Relaxed structures: Pnma CaTiO3(010) on R-3m NaN3(01-12)

2 cells of CaTiO3(010) on 3 of NaN3(01-12), with [100] along [01-1-1]; the film is strained by +0.7% and −0.7% in the plane and +0.1% along its normal. The learned potential PET-MAD placed the film on the substrate, for up to three pairs of terminations. DFT then relaxed up to 6 Å on each side of the interface, with the rest of the substrate held and the rest of the film rigid, and the same atoms of each slab alone.

The interface (20 Ca, 63 N, 21 Na, 60 O and 20 Ti atoms), relaxed in r2SCAN+rVV10:
184
Lattice="0 5.4821 0 -10.6544 0 0 0 0 50.4" pbc="T T F"
N -8.893 2.361 6.645
N -5.342 2.361 6.645
N -1.79 2.361 6.645
N -8.888 1.232 6.937
N -5.337 1.232 6.937
N -1.785 1.232 6.937
Na -7.113 3.949 6.98
Na -3.562 3.949 6.98
Na -0.01 3.949 6.98
N -8.884 0.092 7.232
N -5.333 0.092 7.232
N -1.782 0.092 7.232
N -7.114 3.57 9.42
N -3.562 3.57 9.42
N -0.011 3.57 9.42
N -7.107 2.465 9.804
N -3.556 2.465 9.804
N -0.004 2.465 9.804
Na -8.883 5.209 9.755
Na -5.331 5.209 9.755
Na -1.78 5.209 9.755
N -10.652 1.359 10.191
N -7.1 1.359 10.191
N -3.549 1.359 10.191
N -8.879 4.715 12.196
N -5.327 4.715 12.196
N -1.776 4.715 12.196
Na -7.103 0.881 12.637
Na -3.551 0.881 12.637
Na 0 0.881 12.637
N -8.879 3.622 12.637
N -5.327 3.622 12.637
N -1.776 3.622 12.637
N -8.879 2.528 13.078
N -5.327 2.528 13.078
N -1.776 2.528 13.078
N -7.103 0.383 15.049
N -3.551 0.383 15.049
N 0 0.383 15.049
Na -8.879 2.031 15.489
Na -5.327 2.031 15.489
Na -1.776 2.031 15.489
N -7.103 4.772 15.489
N -3.551 4.772 15.489
N 0 4.772 15.489
N -7.103 3.679 15.93
N -3.551 3.679 15.93
N 0 3.679 15.93
N -8.879 1.534 17.901
N -5.327 1.534 17.901
N -1.776 1.534 17.901
N -8.879 0.44 18.342
N -5.327 0.44 18.342
N -1.776 0.44 18.342
Na -7.103 3.181 18.342
Na -3.551 3.181 18.342
Na 0 3.181 18.342
N -8.879 4.829 18.783
N -5.327 4.829 18.783
N -1.776 4.829 18.783
N -7.114 2.797 20.754
N -3.574 2.789 20.839
N -10.64 2.75 20.958
N -3.584 1.651 21.132
Na -5.372 4.45 21.131
N -10.634 1.61 21.24
N -7.145 1.711 21.196
Na -8.845 4.4 21.245
Na -1.817 4.388 21.217
N -3.594 0.521 21.429
N -10.633 0.475 21.525
N -7.175 0.628 21.642
N -5.45 4.184 23.485
N -1.823 1.784 23.616
N -5.218 3.103 23.83
N -1.941 2.903 23.86
Na -0.104 0.086 23.991
Na -3.637 0.217 24.03
N -8.653 4.163 24.044
Na -7.064 0.6 24.128
N -2.045 4.062 24.116
N -5.002 2.001 24.185
N -8.985 3.051 24.204
N -9.299 1.937 24.404
O -6.064 0.06 26.153
O -0.602 0.076 26.207
O -6.462 2.792 26.334
O -0.981 2.804 26.36
O -3.366 0.337 26.508
Ti -4.97 1.772 26.498
Ti -2.034 4.473 26.468
Ti -10.177 1.759 26.656
O -3.682 3.084 26.699
Ti -7.442 4.47 26.701
O -8.687 0.379 26.902
O -8.977 3.142 26.979
Ca -2.298 1.827 28.196
Ca -4.657 4.607 28.211
O -10.633 1.515 28.446
O -5.184 1.499 28.362
Ca -7.522 1.844 28.386
O -1.853 4.371 28.353
Ca -10.152 4.602 28.367
O -6.97 4.352 28.457
O -8.616 0.511 30.008
O -3.265 0.541 30.003
O -9.029 3.256 29.985
O -3.736 3.275 29.98
Ti -10.16 1.58 30.328
Ti -4.815 1.576 30.317
Ti -7.507 4.331 30.341
Ti -2.201 4.325 30.311
O -0.619 0.076 30.638
O -6.384 2.816 30.618
O -1.049 2.849 30.615
O -5.952 0.107 30.663
Ca -7.45 1.412 32.204
Ca -2.123 1.412 32.204
O -9.755 1.756 32.205
O -4.428 1.756 32.205
Ca -10.212 4.153 32.205
Ca -4.885 4.153 32.205
O -7.906 4.498 32.204
O -2.579 4.498 32.204
O -5.947 0.062 33.806
O -0.62 0.062 33.806
O -6.389 2.801 33.807
O -1.062 2.801 33.807
Ti -10.164 1.652 34.112
Ti -4.837 1.652 34.112
Ti -7.499 4.394 34.113
Ti -2.171 4.394 34.113
O -8.61 0.503 34.416
O -3.283 0.503 34.416
O -9.052 3.244 34.42
O -3.724 3.244 34.42
O -10.57 1.548 36.02
O -5.243 1.548 36.02
Ca -7.548 1.892 36.02
Ca -2.221 1.892 36.02
O -7.091 4.289 36.02
O -1.764 4.289 36.02
Ca -10.114 4.634 36.02
Ca -4.787 4.634 36.02
O -8.61 0.502 37.622
O -3.283 0.502 37.622
O -9.052 3.244 37.622
O -3.725 3.244 37.622
Ti -10.163 1.651 37.929
Ti -4.836 1.651 37.929
Ti -7.5 4.394 37.927
Ti -2.173 4.394 37.927
O -5.946 0.06 38.234
O -0.619 0.06 38.234
O -6.388 2.801 38.233
O -1.061 2.801 38.233
Ca -7.464 1.419 39.79
Ca -2.136 1.419 39.79
O -9.767 1.757 39.815
O -4.439 1.757 39.815
Ca -10.197 4.16 39.789
Ca -4.87 4.16 39.789
O -7.894 4.498 39.815
O -2.567 4.498 39.815
O -5.916 0.012 41.459
O -0.589 0.012 41.459
O -6.416 2.753 41.457
O -1.088 2.753 41.457
Ti -10.162 1.713 41.775
Ti -4.835 1.713 41.775
Ti -7.497 4.454 41.774
Ti -2.17 4.454 41.774
O -8.581 0.521 42.015
O -3.254 0.521 42.015
O -9.078 3.261 42.015
O -3.751 3.261 42.015
Ca -7.421 1.938 43.416
Ca -2.094 1.938 43.416
Ca -10.235 4.68 43.416
Ca -4.908 4.68 43.416
O -10.505 1.514 43.625
O -5.178 1.514 43.625
O -7.154 4.256 43.624
O -1.827 4.256 43.624

The strained slab of Pnma CaTiO3(010) alone (20 Ca, 60 O and 20 Ti atoms), relaxed in r2SCAN+rVV10:
100
Lattice="0 5.4821 0 -10.6544 0 0 0 0 30.72" pbc="T T F"
O -6.026 0.097 6.668
O -0.699 0.097 6.668
O -6.38 2.839 6.667
O -1.053 2.839 6.667
Ti -10.302 1.763 7.025
Ti -4.974 1.763 7.025
Ti -7.434 4.504 7.025
Ti -2.107 4.504 7.025
O -8.73 0.368 7.2
O -3.402 0.368 7.2
O -9.005 3.109 7.199
O -3.678 3.109 7.2
Ca -7.633 1.86 8.69
Ca -2.306 1.86 8.69
Ca -10.102 4.601 8.69
Ca -4.776 4.6 8.689
O -10.633 1.585 8.831
O -5.306 1.585 8.831
O -7.102 4.326 8.831
O -1.775 4.326 8.831
O -8.652 0.541 10.408
O -3.325 0.541 10.408
O -9.084 3.282 10.409
O -3.756 3.282 10.409
Ti -10.187 1.589 10.75
Ti -4.859 1.589 10.75
Ti -7.551 4.331 10.75
Ti -2.224 4.331 10.75
O -5.991 0.113 11.064
O -0.663 0.113 11.064
O -6.417 2.854 11.064
O -1.09 2.854 11.064
Ca -7.488 1.43 12.625
Ca -2.161 1.43 12.625
O -9.793 1.773 12.626
O -4.466 1.773 12.626
Ca -10.249 4.171 12.626
Ca -4.922 4.171 12.626
O -7.944 4.516 12.625
O -2.617 4.516 12.625
O -5.985 0.079 14.227
O -0.658 0.079 14.227
O -6.426 2.819 14.228
O -1.099 2.819 14.228
Ti -10.202 1.67 14.533
Ti -4.875 1.67 14.533
Ti -7.536 4.412 14.534
Ti -2.209 4.412 14.534
O -8.648 0.521 14.837
O -3.32 0.521 14.837
O -9.089 3.262 14.841
O -3.762 3.262 14.841
O -10.608 1.565 16.441
O -5.281 1.565 16.441
Ca -7.586 1.91 16.441
Ca -2.259 1.91 16.441
O -7.129 4.307 16.441
O -1.802 4.307 16.441
Ca -10.152 4.652 16.441
Ca -4.824 4.652 16.441
O -8.648 0.52 18.043
O -3.321 0.52 18.043
O -9.09 3.262 18.043
O -3.763 3.262 18.043
Ti -7.538 4.412 18.348
Ti -2.211 4.412 18.348
Ti -10.201 1.669 18.35
Ti -4.874 1.669 18.35
O -5.984 0.078 18.655
O -0.656 0.078 18.655
O -6.426 2.819 18.654
O -1.099 2.819 18.654
Ca -7.501 1.436 20.211
Ca -2.174 1.436 20.211
O -9.804 1.775 20.236
O -4.477 1.775 20.236
Ca -10.235 4.177 20.21
Ca -4.907 4.177 20.21
O -7.932 4.516 20.236
O -2.605 4.516 20.236
O -5.953 0.03 21.88
O -0.626 0.03 21.88
O -6.453 2.771 21.878
O -1.126 2.771 21.878
Ti -10.199 1.731 22.196
Ti -4.872 1.731 22.196
Ti -7.535 4.472 22.195
Ti -2.207 4.472 22.195
O -8.618 0.539 22.436
O -3.291 0.539 22.436
O -9.116 3.279 22.436
O -3.788 3.279 22.436
Ca -7.459 1.956 23.837
Ca -2.131 1.956 23.837
Ca -10.273 4.698 23.837
Ca -4.946 4.698 23.837
O -10.542 1.531 24.046
O -5.215 1.531 24.046
O -7.191 4.274 24.045
O -1.864 4.274 24.045

The interface (20 Ca, 63 N, 21 Na, 60 O and 20 Ti atoms), relaxed in r2SCAN+rVV10:
184
Lattice="0 5.4821 0 -10.6544 0 0 0 0 51.2" pbc="T T F"
N -8.893 2.361 6.841
N -5.342 2.361 6.841
N -1.79 2.361 6.841
N -8.888 1.232 7.133
N -5.337 1.232 7.133
N -1.785 1.232 7.133
Na -7.113 3.949 7.176
Na -3.562 3.949 7.176
Na -0.01 3.949 7.176
N -8.884 0.092 7.428
N -5.333 0.092 7.428
N -1.782 0.092 7.428
N -7.114 3.57 9.616
N -3.562 3.57 9.616
N -0.011 3.57 9.616
N -7.107 2.465 9.999
N -3.556 2.465 9.999
N -0.004 2.465 9.999
Na -8.883 5.209 9.951
Na -5.331 5.209 9.951
Na -1.78 5.209 9.951
N -10.652 1.359 10.387
N -7.1 1.359 10.387
N -3.549 1.359 10.387
N -8.879 4.715 12.392
N -5.327 4.715 12.392
N -1.776 4.715 12.392
Na -7.103 0.881 12.833
Na -3.551 0.881 12.833
Na 0 0.881 12.833
N -8.879 3.622 12.833
N -5.327 3.622 12.833
N -1.776 3.622 12.833
N -8.879 2.528 13.274
N -5.327 2.528 13.274
N -1.776 2.528 13.274
N -7.103 0.383 15.244
N -3.551 0.383 15.244
N 0 0.383 15.244
Na -8.879 2.031 15.685
Na -5.327 2.031 15.685
Na -1.776 2.031 15.685
N -7.103 4.772 15.685
N -3.551 4.772 15.685
N 0 4.772 15.685
N -7.103 3.679 16.126
N -3.551 3.679 16.126
N 0 3.679 16.126
N -8.879 1.534 18.097
N -5.327 1.534 18.097
N -1.776 1.534 18.097
N -8.879 0.44 18.538
N -5.327 0.44 18.538
N -1.776 0.44 18.538
Na -7.103 3.181 18.538
Na -3.551 3.181 18.538
Na 0 3.181 18.538
N -8.879 4.829 18.979
N -5.327 4.829 18.979
N -1.776 4.829 18.979
N -7.072 2.847 21.031
N -3.538 2.815 20.955
N -0.028 2.737 21.169
N -7.06 1.698 21.274
Na -5.246 4.481 21.327
N -3.501 1.744 21.431
Na -8.87 4.407 21.408
N -7.048 0.555 21.518
N -0.036 1.603 21.475
Na -1.815 4.419 21.463
N -0.041 0.475 21.784
N -3.467 0.679 21.915
N -5.171 4.287 23.696
N -8.838 1.788 23.762
Na -6.994 0.312 23.953
N -8.708 2.911 23.995
N -5.389 3.208 24.079
N -8.585 4.072 24.228
N -2.079 4.205 24.316
Na -10.538 0.019 24.356
N -1.651 3.11 24.413
Na -3.54 0.753 24.466
N -1.236 2.022 24.521
N -5.592 2.117 24.465
O -3.385 1.94 26.693
O -8.726 1.991 26.742
O -5.338 4.81 26.713
O -0.029 4.823 26.688
Ca -5.65 1.645 26.947
Ca -8.442 4.308 26.887
Ca -3.078 4.291 26.929
Ca -0.331 1.657 26.96
O -7.301 0.263 28.333
O -1.972 0.267 28.346
O -6.811 3.033 28.335
O -1.493 3.043 28.32
Ti -8.375 1.815 28.573
Ti -3.056 1.807 28.58
Ti -5.711 4.582 28.561
Ti -0.373 4.593 28.58
O -9.966 0.785 28.923
O -4.631 0.784 28.924
O -9.479 3.521 28.874
O -4.144 3.505 28.864
O -7.973 1.79 30.528
O -2.643 1.79 30.52
O -6.097 4.529 30.523
O -0.779 4.527 30.519
Ca -5.674 2.14 30.567
Ca -0.342 2.139 30.567
Ca -8.404 4.867 30.552
Ca -3.089 4.864 30.55
O -9.923 0.744 32.112
O -4.596 0.744 32.112
O -9.481 3.483 32.111
O -4.154 3.483 32.111
Ti -8.371 1.893 32.418
Ti -3.044 1.893 32.418
Ti -5.705 4.633 32.418
Ti -0.378 4.633 32.418
O -7.258 0.301 32.725
O -1.931 0.301 32.725
O -6.817 3.042 32.721
O -1.49 3.042 32.721
Ca -5.755 1.653 34.325
Ca -0.428 1.653 34.325
O -8.777 1.998 34.325
O -3.45 1.998 34.325
Ca -8.321 4.394 34.325
Ca -2.994 4.394 34.325
O -10.626 4.738 34.326
O -5.298 4.738 34.326
O -7.259 0.301 35.928
O -1.932 0.301 35.928
O -6.817 3.043 35.928
O -1.49 3.043 35.928
Ti -8.37 1.894 36.235
Ti -3.043 1.894 36.235
Ti -5.707 4.633 36.233
Ti -0.38 4.633 36.233
O -9.922 0.744 36.538
O -4.595 0.744 36.538
O -9.48 3.485 36.539
O -4.153 3.485 36.539
O -7.962 1.79 38.142
O -2.635 1.79 38.142
Ca -5.657 2.133 38.141
Ca -0.33 2.133 38.141
O -6.113 4.529 38.141
O -0.786 4.529 38.141
Ca -8.418 4.874 38.142
Ca -3.091 4.874 38.142
O -9.912 0.711 39.703
O -4.585 0.711 39.703
O -9.487 3.452 39.704
O -4.159 3.452 39.704
Ti -8.358 1.969 40.008
Ti -3.031 1.969 40.008
Ti -5.722 4.708 40.01
Ti -0.395 4.708 40.01
O -6.821 3.028 40.35
O -1.493 3.028 40.35
O -7.251 0.286 40.351
O -1.924 0.286 40.351
O -8.8 1.989 41.928
O -3.473 1.989 41.928
O -10.599 4.729 41.928
O -5.272 4.729 41.928
Ca -5.803 1.699 42.064
Ca -0.476 1.699 42.064
Ca -8.271 4.442 42.065
Ca -2.943 4.442 42.065
O -7.179 0.453 43.565
O -1.852 0.453 43.565
O -6.893 3.194 43.563
O -1.566 3.194 43.563
Ti -8.473 1.798 43.734
Ti -3.145 1.798 43.734
Ti -5.602 4.537 43.733
Ti -0.275 4.537 43.733
O -9.882 0.73 44.092
O -4.555 0.73 44.092
O -9.517 3.471 44.094
O -4.189 3.471 44.094

The strained slab of Pnma CaTiO3(010) alone (20 Ca, 60 O and 20 Ti atoms), relaxed in r2SCAN+rVV10:
100
Lattice="0 5.4821 0 -10.6544 0 0 0 0 30.72" pbc="T T F"
O -8.692 2.113 6.668
O -3.367 2.114 6.668
O -5.335 4.854 6.669
O -0.007 4.854 6.669
Ca -5.606 1.681 6.876
Ca -0.276 1.682 6.877
Ca -8.422 4.421 6.877
Ca -3.095 4.421 6.876
O -7.271 0.351 8.283
O -1.944 0.352 8.282
O -6.757 3.093 8.283
O -1.43 3.093 8.282
Ti -8.344 1.91 8.524
Ti -3.017 1.911 8.523
Ti -5.682 4.652 8.524
Ti -0.355 4.652 8.523
O -9.933 0.878 8.842
O -4.606 0.878 8.842
O -9.423 3.619 8.842
O -4.095 3.619 8.842
O -7.949 1.871 10.474
O -2.622 1.871 10.474
Ca -5.644 2.215 10.511
Ca -0.318 2.215 10.511
O -6.079 4.613 10.475
O -0.752 4.613 10.475
Ca -8.383 4.955 10.512
Ca -3.055 4.956 10.512
O -9.899 0.825 12.065
O -4.572 0.825 12.065
O -9.457 3.565 12.064
O -4.13 3.565 12.064
Ti -8.347 1.974 12.37
Ti -3.02 1.974 12.37
Ti -5.681 4.714 12.371
Ti -0.354 4.714 12.371
O -7.234 0.383 12.678
O -1.907 0.383 12.678
O -6.793 3.124 12.674
O -1.466 3.124 12.674
Ca -5.731 1.734 14.278
Ca -0.404 1.734 14.278
O -8.753 2.079 14.278
O -3.426 2.079 14.278
Ca -8.297 4.475 14.278
Ca -2.97 4.475 14.278
O -10.602 4.82 14.278
O -5.274 4.82 14.278
O -7.235 0.382 15.88
O -1.908 0.382 15.88
O -6.793 3.124 15.88
O -1.466 3.124 15.88
Ti -8.346 1.975 16.187
Ti -3.019 1.975 16.187
Ti -5.683 4.714 16.185
Ti -0.356 4.714 16.185
O -9.898 0.825 16.491
O -4.571 0.825 16.491
O -9.456 3.566 16.492
O -4.129 3.566 16.492
O -7.938 1.871 18.094
O -2.611 1.871 18.094
Ca -5.633 2.214 18.093
Ca -0.306 2.214 18.093
O -6.089 4.61 18.093
O -0.762 4.61 18.093
Ca -8.395 4.955 18.094
Ca -3.067 4.955 18.094
O -9.888 0.792 19.656
O -4.561 0.792 19.656
O -9.463 3.534 19.656
O -4.136 3.534 19.656
Ti -8.335 2.05 19.961
Ti -3.007 2.05 19.961
Ti -5.699 4.79 19.963
Ti -0.371 4.79 19.963
O -7.227 0.367 20.303
O -1.9 0.367 20.303
O -6.797 3.109 20.302
O -1.469 3.109 20.302
O -8.776 2.07 21.881
O -3.449 2.07 21.881
O -10.575 4.811 21.88
O -5.248 4.811 21.88
Ca -5.779 1.781 22.016
Ca -0.452 1.781 22.016
Ca -8.247 4.523 22.017
Ca -2.92 4.523 22.017
O -7.155 0.534 23.518
O -1.828 0.534 23.518
O -6.869 3.275 23.516
O -1.542 3.275 23.516
Ti -8.449 1.879 23.687
Ti -3.121 1.879 23.687
Ti -5.578 4.619 23.686
Ti -0.251 4.619 23.686
O -9.858 0.811 24.044
O -4.531 0.811 24.044
O -9.493 3.552 24.046
O -4.165 3.552 24.046
